Relaxed structures: Al0.375Ga0.625Sb/InAs0.9375Sb0.0625 on In0.3125Ga0.6875Sb(001)

Each layer is strained to the substrate's lattice, and an alloy is one quasirandom cell.

Bulk Al0.375Ga0.625Sb, strained in its (001) plane (Al0.375Ga0.625Sb), relaxed in r2SCAN+rVV10:
{"group": "Pm", "cell": {"a": 8.825, "b": 8.825, "c": 12.063, "beta": 90.0}, "sites": [["Al", "1a", 0.5003, 0, 0.5629], ["Al", "1a", 0.9993, 0, 0.0619], ["Al", "1a", 0.9997, 0, 0.5631], ["Al", "1b", 0.9998, 0.5, 0.5633], ["Al", "2c", 0.2504, 0.2505, 0.312], ["Ga", "1a", 0.5006, 0, 0.0618], ["Ga", "1b", 0.5005, 0.5, 0.5631], ["Ga", "1b", 0.5007, 0.5, 0.0618], ["Ga", "1b", 0.9994, 0.5, 0.0618], ["Ga", "2c", 0.2505, 0.2505, 0.8132], ["Ga", "2c", 0.7494, 0.2505, 0.3119], ["Ga", "2c", 0.7495, 0.2505, 0.8132], ["Sb", "1a", 0.25, 0, 0.4375], ["Sb", "1a", 0.2512, 0, 0.9373], ["Sb", "1a", 0.7487, 0, 0.9367], ["Sb", "1a", 0.7499, 0, 0.4365], ["Sb", "1b", 0.2501, 0.5, 0.938], ["Sb", "1b", 0.2512, 0.5, 0.4383], ["Sb", "1b", 0.7489, 0.5, 0.4373], ["Sb", "1b", 0.7499, 0.5, 0.9375], ["Sb", "2c", 0.5003, 0.2512, 0.6882], ["Sb", "2c", 0.501, 0.2501, 0.1863], ["Sb", "2c", 0.999, 0.2512, 0.1871], ["Sb", "2c", 0.9998, 0.2501, 0.6889]]}

Bulk InAs0.9375Sb0.0625, strained in its (001) plane (InAs0.9375Sb0.0625), relaxed in r2SCAN+rVV10:
{"group": "P-4m2", "cell": {"a": 8.825, "c": 11.937}, "sites": [["As", "1a", 0, 0, 0], ["As", "1b", 0.5, 0.5, 0], ["As", "1c", 0.5, 0.5, 0.5], ["As", "2g", 0, 0.5, 0.0003], ["As", "2g", 0, 0.5, 0.4994], ["As", "8l", 0.2517, 0.2519, 0.2476], ["In", "4j", 0, 0.2499, 0.1248], ["In", "4j", 0, 0.2603, 0.6315], ["In", "4k", 0.2507, 0.5, 0.3748], ["In", "4k", 0.2514, 0.5, 0.8773], ["Sb", "1d", 0, 0, 0.5]]}

A superlattice of the two layers (9 Al, 23 As, 15 Ga, 24 In and 25 Sb atoms), relaxed in r2SCAN:
96
Lattice="8.8247 0 0 0 8.8247 0 0 0 36.0045" pbc="T T T"
Al 0 8.808 0.747
Ga 0 4.431 0.778
Ga 4.412 4.421 0.754
Ga 4.412 8.817 0.76
Sb 2.212 4.425 2.259
Sb 6.612 4.425 2.259
Sb 2.211 8.811 2.257
Sb 6.614 8.812 2.257
Al 2.212 2.205 3.761
Al 6.613 2.205 3.761
Ga 2.214 6.617 3.766
Ga 6.61 6.617 3.766
Sb 0 2.205 5.274
Sb 4.412 2.216 5.285
Sb 0 6.619 5.267
Sb 4.412 6.611 5.282
Al 4.412 0.001 6.798
Al 0 4.414 6.786
Ga 4.412 4.416 6.794
Al 0 8.823 6.792
Sb 2.215 4.414 8.299
Sb 6.609 4.414 8.299
Sb 2.205 8.823 8.31
Sb 6.619 8.823 8.31
Ga 2.21 2.212 9.812
Ga 6.614 2.212 9.812
Ga 2.21 6.613 9.81
Ga 6.614 6.613 9.81
Sb 0 2.217 11.312
Sb 4.412 2.207 11.319
Sb 0 6.607 11.302
Sb 4.412 6.618 11.313
Ga 0 4.418 12.816
Ga 4.412 4.417 12.817
Al 0 8.817 12.815
Ga 4.412 8.82 12.817
Sb 2.206 4.418 14.321
Sb 6.618 4.418 14.321
Sb 2.214 8.817 14.326
Sb 6.611 8.817 14.326
Al 2.208 2.206 15.841
Al 6.617 2.206 15.841
Ga 2.217 6.615 15.834
Ga 6.608 6.615 15.834
Sb 0 2.206 17.338
Sb 4.412 2.21 17.337
Sb 0 6.618 17.316
Sb 4.412 6.616 17.332
In 0 4.421 19.049
In 0 8.816 19.049
In 4.412 4.417 19.057
In 4.412 8.821 19.051
As 2.207 4.419 20.539
As 6.618 4.419 20.539
As 2.208 8.819 20.537
As 6.617 8.819 20.537
In 2.214 2.206 22.016
In 6.61 2.206 22.016
In 2.208 6.619 22.034
In 6.617 6.619 22.034
As 0 2.206 23.47
As 4.412 2.206 23.513
As 0 6.619 23.514
As 4.412 6.619 23.522
In 0 0.022 24.97
In 4.412 0.002 25.006
In 0 4.391 24.969
In 4.412 4.411 25.006
As 2.188 0.02 26.469
As 6.637 0.02 26.469
As 2.188 4.393 26.469
As 6.637 4.393 26.469
In 2.114 6.619 27.915
In 6.71 6.619 27.915
In 2.199 2.207 27.992
In 6.625 2.207 27.992
As 0 2.206 29.487
As 4.412 2.206 29.481
As 0 6.619 29.495
Sb 4.412 6.619 29.492
In 0 0.008 30.985
In 0 4.405 30.985
In 4.412 0.095 31.066
In 4.412 4.318 31.065
As 2.185 0.021 32.509
As 6.639 0.021 32.509
As 2.186 4.391 32.508
As 6.638 4.391 32.508
In 2.182 2.208 34.014
In 6.643 2.208 34.014
In 2.206 6.617 33.967
In 6.619 6.617 33.967
As 0 2.209 35.533
As 4.412 2.206 35.48
As 0 6.617 35.47
As 4.412 6.62 35.461
